Relaxed structures: Pm-3m Sr3SnO(110) on Fm-3m Cu(110)

1 cell of Sr3SnO(110) on 4 of Cu(110), with [001] along [1-10]; the film is strained by −1.6% and −1.6% in the plane and +0.9% along its normal. The learned potential PET-MAD placed the film on the substrate, for up to three pairs of terminations. DFT then relaxed up to 6 Å on each side of the interface, with the rest of the substrate held and the rest of the film rigid, and the same atoms of each slab alone.

The interface (40 Cu, 4 O, 4 Sn and 12 Sr atoms), relaxed in r2SCAN+rVV10:
60
Lattice="5.0479 0 0 0 7.1388 0 0 0 40.32" pbc="T T F"
Cu 1.266 1.783 6.832
Cu 3.789 1.783 6.832
Cu 1.266 5.352 6.832
Cu 3.789 5.352 6.832
Cu 0.004 3.568 7.967
Cu 2.528 3.568 7.967
Cu 0.004 7.137 7.967
Cu 2.528 7.137 7.967
Cu 1.267 1.785 9.264
Cu 3.791 1.785 9.264
Cu 1.267 5.354 9.264
Cu 3.791 5.354 9.264
Cu 0.001 0 10.499
Cu 2.525 0 10.499
Cu 0.001 3.569 10.499
Cu 2.525 3.569 10.499
Cu 1.262 1.785 11.738
Cu 3.786 1.785 11.738
Cu 1.262 5.354 11.738
Cu 3.786 5.354 11.738
Cu 2.522 3.57 13.018
Cu 5.044 3.57 13.018
Cu 2.523 7.136 12.992
Cu 5.044 7.137 12.991
Cu 1.257 1.8 14.28
Cu 3.78 1.791 14.269
Cu 1.256 5.336 14.264
Cu 3.78 5.342 14.298
Cu 2.511 7.115 15.472
Cu 5.045 7.116 15.473
Cu 2.52 3.601 15.582
Cu 5.037 3.598 15.581
Cu 3.771 1.826 16.733
Cu 1.257 1.856 16.791
Cu 1.253 5.304 16.84
Cu 3.78 5.29 16.969
Cu 2.534 0.093 17.839
Cu 5.017 0.111 17.837
Cu 2.558 3.4 18.223
Cu 4.993 3.38 18.205
Sr 1.194 5.559 19.846
Sr 3.716 0.706 20.734
Sn 3.718 3.978 21.02
O 1.192 0.321 21.329
Sr 1.192 2.264 22.741
Sr 1.189 5.958 23.148
Sr 3.715 3.922 24.746
Sn 3.714 0.442 24.817
O 1.19 3.976 24.779
Sr 1.19 2.17 26.606
Sr 1.19 5.74 26.606
Sr 3.714 0.346 28.425
O 1.188 0.388 28.426
Sn 3.714 4.008 28.429
Sr 1.19 2.309 30.109
Sr 1.192 5.829 30.456
Sn 3.714 0.474 31.97
O 1.188 3.73 32.131
Sr 3.713 4.117 32.267
Sr 1.189 1.722 33.536

The strained slab of Pm-3m Sr3SnO(110) alone (4 O, 4 Sn and 12 Sr atoms), relaxed in r2SCAN+rVV10:
20
Lattice="5.0479 0 0 0 7.1388 0 0 0 26.88" pbc="T T F"
Sr 1.187 5.309 6.506
Sr 3.71 0.543 7.859
O 1.186 0.149 7.952
Sn 3.711 4.052 8.079
Sr 1.187 2.24 9.614
Sr 1.187 5.861 9.928
Sn 3.711 0.447 11.598
O 1.186 3.949 11.626
Sr 3.71 3.932 11.619
Sr 1.187 2.167 13.439
Sr 1.187 5.736 13.439
Sr 3.71 0.342 15.258
O 1.185 0.384 15.259
Sn 3.71 4.004 15.262
Sr 1.186 2.305 16.942
Sr 1.189 5.826 17.289
Sn 3.711 0.471 18.803
O 1.184 3.726 18.964
Sr 3.71 4.113 19.1
Sr 1.186 1.718 20.369
